Relaxed point defects in Li2CrO4 (R-3)

Each is one defect in a periodic cell, named by the atoms that it adds and removes. Nearby atoms may have rearranged, and its site needn't be the most stable one. Unless it was free, the lattice is the bulk crystal's, which may come from another functional.

One interstitial Cu atom (Cr12CuLi24O48, net moment 1 μB), relaxed in r2SCAN with the lattice free:
85
Lattice="-0.0176 8.0136 6.1918 -7.0261 -4.0052 6.2091 7.0035 -4.0119 6.179" pbc="T T T"
O -2.288 -1.351 2.318
O 2.27 -1.239 2.312
O -0.172 2.512 2.324
Li 2.812 -0.207 3.849
Li -1.645 -2.288 3.888
Li -1.281 2.517 3.899
Li 1.21 -2.581 5.345
Li 1.573 2.385 5.35
Li -2.963 0.2 5.355
O -2.044 -1.483 5.612
O 2.312 -0.965 5.596
O -0.348 2.454 5.614
O 0.08 -2.594 6.871
Cr 2.776 -0.148 6.94
O -2.454 1.232 6.861
O 2.228 1.392 6.877
Li -4.221 -4.145 7.002
Cr -1.534 -2.278 6.973
Li 5.682 -1.545 6.96
O 4.413 -0.091 7.011
Cr -1.311 2.459 6.959
Li -1.599 5.685 6.984
O -2.357 -3.701 7.116
O 4.548 -3.103 7.09
O -5.121 -2.43 7.118
O -2.155 3.866 7.143
O 0.339 5.564 7.09
O -1.765 -1.287 8.342
O 2.162 -0.859 8.298
Li 1.188 -2.552 8.442
Cu -3.079 0.272 8.406
O -0.391 2.071 8.354
Li 1.519 2.312 8.445
O 2.151 4.119 8.425
O 2.426 -4.004 8.45
Cr 4.061 -3.861 8.458
Cr -5.566 -1.653 8.492
O -4.914 -0.123 8.483
Cr 1.241 5.485 8.454
O -0.411 -5.498 8.72
O 4.894 2.45 8.704
O -4.663 3.028 8.75
Li -0.539 0.213 9.01
O 4.52 -3.021 9.789
O -5.028 -2.454 9.824
O 0.277 5.471 9.784
Li -1.659 -2.323 10.037
Cr 5.371 1.629 10.045
Li -1.278 2.614 10.017
Cr -1.367 -5.496 10.055
O -2.271 -4.127 10.079
Li 2.789 -0.231 10.052
O 4.666 0.149 10.064
O -2.235 0.869 10.144
Cr -4.205 3.867 10.088
O -2.572 4.002 10.123
O 0.3 -2.29 10.195
O 1.8 1.443 10.204
O -0.463 -5.57 11.419
O 4.956 2.439 11.407
O -4.711 3.109 11.448
O 2.06 -3.849 11.515
O -4.5 0.103 11.464
Cr -2.861 0.158 11.539
O 2.217 3.764 11.499
Li 4.104 4.173 11.531
Li 1.47 -5.692 11.555
Cr 1.201 -2.457 11.569
O -2.289 -1.378 11.609
O 2.265 -1.216 11.643
Li -5.815 1.515 11.556
Cr 1.463 2.311 11.564
O -0.153 2.585 11.616
O 0.239 -2.452 12.9
O -2.407 0.991 12.883
O 1.942 1.499 12.906
Li -1.715 -2.365 13.157
Li 2.914 -0.228 13.188
Li -1.347 2.652 13.154
Li -2.93 0.225 14.635
Li 1.099 -2.472 14.669
Li 1.508 2.297 14.66
O -0.027 -2.576 16.224
O -2.403 1.232 16.205
O 2.152 1.362 16.221
